Relaxed structures from a DFT study of the gas-phase ligand exchange BCl3 + Al(N(CH3)2)3 → BCl2N(CH3)2 + Al(N(CH3)2)2Cl

They can include metastable forms and fragments. Learned potentials proposed many of the starting structures.

A free molecule (1 B, 2 C, 2 Cl, 6 H and 1 N atoms, singlet), relaxed in ωB97X-D3(BJ):
12
pbc="F F F"
C -0.106 -1.375 -0.073
H 0.578 -1.87 -0.77
H 0.068 -1.775 0.94
H -1.143 -1.614 -0.362
N 0.099 0.067 -0.084
C -0.794 0.764 0.833
H -1.845 0.567 0.563
H -0.617 1.844 0.802
H -0.632 0.407 1.864
B 1.041 0.707 -0.88
Cl 2.104 -0.188 -1.98
Cl 1.249 2.467 -0.853

The products' complex (1 Al, 1 B, 6 C, 3 Cl, 18 H and 3 N atoms, singlet), relaxed in ωB97X-D3(BJ):
32
pbc="F F F"
Cl 2.025 0.218 -2.048
B -0.959 1.418 0.531
Cl -2.015 0.607 1.805
Cl -1.403 3.199 0.451
Al 0.606 -0.225 -0.528
C 1.477 2.307 0.492
H 2.524 1.975 0.507
H 1.253 2.684 -0.51
H 1.335 3.127 1.211
N 0.596 1.166 0.843
C 0.948 0.724 2.21
H 2.033 0.549 2.259
H 0.433 -0.207 2.463
H 0.671 1.493 2.946
C -1.03 1.569 -2.056
H -0.892 0.969 -2.967
H -1.958 2.155 -2.132
H -0.188 2.262 -1.973
N -1.098 0.666 -0.88
C -2.264 -0.226 -1.058
H -2.277 -1.009 -0.295
H -2.199 -0.702 -2.048
H -3.201 0.348 -0.993
C -0.249 -2.53 0.981
H 0.347 -2.978 1.801
H -0.876 -3.34 0.558
H -0.925 -1.79 1.431
N 0.601 -1.932 -0.03
C 1.489 -2.918 -0.622
H 2.147 -3.38 0.141
H 2.132 -2.462 -1.389
H 0.92 -3.739 -1.102

An intermediate (1 Al, 1 B, 6 C, 3 Cl, 18 H and 3 N atoms, singlet), relaxed in ωB97X-D3(BJ):
32
pbc="F F F"
Cl 2.988 -0.874 -1.869
B 1.597 0.238 -2.175
Cl 1.597 0.922 -3.845
Cl 1.804 1.756 -0.865
Al 0.355 0.322 0.21
C 1.782 -2.022 1.282
H 1.902 -2.313 0.232
H 1.312 -2.869 1.821
H 2.802 -1.898 1.696
N 0.999 -0.813 1.419
C 0.888 -0.425 2.818
H 0.362 -1.197 3.414
H 0.331 0.518 2.924
H 1.885 -0.28 3.278
C -1.4 2.633 0.334
H -2.32 2.664 -0.288
H -1.588 3.28 1.214
H -0.59 3.098 -0.246
N -1.054 1.286 0.73
C -2.092 0.674 1.538
H -1.814 -0.353 1.821
H -2.274 1.239 2.474
H -3.061 0.623 0.999
C 0.019 -1.763 -1.907
H -0.942 -2.061 -1.463
H -0.005 -1.967 -2.989
H 0.82 -2.351 -1.455
N 0.234 -0.318 -1.667
C -0.919 0.422 -2.251
H -1.016 0.179 -3.318
H -1.837 0.146 -1.714
H -0.766 1.503 -2.15
